Relaxed surfaces of La3O5Ga2Ge3Li2 (R-3m)

Miller indices refer to the conventional cell with roughly a = 4.0 Å, c = 107.4 Å. A slab's termination, or an adsorbate's site, needn't be the most stable one. Unless it was free, the lattice is the bulk crystal's, which may come from another functional.

A (0001) slab (4 Ga, 6 Ge, 6 La, 4 Li and 10 O atoms), relaxed in r2SCAN with the first 22 atoms held:
30
Lattice="4.0608 0 0 -2.0304 3.5168 0 0 0 49.6828" pbc="T T F"
Ga 0 2.345 12.287
Li 2.03 1.172 14.08
Ge 0 2.345 14.813
Ga 0 0 15.71
O 0 0 17.499
La 0 2.345 18.784
O 2.03 1.172 19.426
O 0 2.345 21.165
La 2.03 1.172 21.792
O 0 0 23.227
La 0 2.345 24.665
O 2.03 1.172 25.276
O 0 2.345 27.055
La 2.03 1.172 27.666
O 0 0 29.104
La 0 2.345 30.539
O 2.03 1.172 31.166
O 0 2.345 32.905
La 2.03 1.172 33.547
O 0 0 34.832
Ga 0 0 36.621
Ge 2.03 1.172 37.518
Ge 0 0 7.711
Ge 2.03 1.172 8.755
Li 0 0 10.349
Ge 2.03 1.172 11.379
Li 0 2.345 38.589
Ga 2.03 1.172 40.115
Ge 0 2.345 41.187
Li 0 0 42.3

A (0001) slab (8 Ga, 12 Ge, 12 La, 8 Li and 20 O atoms), relaxed in r2SCAN with the first 48 atoms held:
60
Lattice="4.0608 0 0 0 7.0335 0 0 0 51.3398" pbc="T T F"
Li 0 2.345 12.125
Li 2.03 5.861 12.125
Ge 0 0 13.038
Ge 2.03 3.517 13.038
Ga 2.03 1.172 13.944
Ga 0 4.689 13.944
Li 0 0 15.737
Li 2.03 3.517 15.737
Ge 2.03 1.172 16.47
Ge 0 4.689 16.47
Ga 0 2.345 17.367
Ga 2.03 5.861 17.367
O 0 2.345 19.156
O 2.03 5.861 19.156
La 2.03 1.172 20.441
La 0 4.689 20.441
O 0 0 21.083
O 2.03 3.517 21.083
O 2.03 1.172 22.822
O 0 4.689 22.822
La 0 0 23.449
La 2.03 3.517 23.449
O 0 2.345 24.884
O 2.03 5.861 24.884
La 2.03 1.172 26.322
La 0 4.689 26.322
O 0 0 26.933
O 2.03 3.517 26.933
O 2.03 1.172 28.712
O 0 4.689 28.712
La 0 0 29.323
La 2.03 3.517 29.323
O 0 2.345 30.761
O 2.03 5.861 30.761
La 2.03 1.172 32.196
La 0 4.689 32.196
O 0 0 32.823
O 2.03 3.517 32.823
O 2.03 1.172 34.562
O 0 4.689 34.562
La 0 0 35.204
La 2.03 3.517 35.204
O 0 2.345 36.489
O 2.03 5.861 36.489
Ga 0 2.345 38.278
Ga 2.03 5.861 38.278
Ge 0 0 39.175
Ge 2.03 3.517 39.175
Li 0 0.035 7.997
Ge 0 2.339 9.396
Ge 2.03 5.881 9.463
Ge 2.03 3.501 10.429
Ge 0 0.03 10.56
Li 0 4.703 39.879
Li 2.03 1.138 40.228
Ga 0 0.018 41.744
Ga 2.03 3.364 41.816
Ge 0 4.663 42.422
Ge 2.03 1.006 42.873
Li 0 2.291 43.769
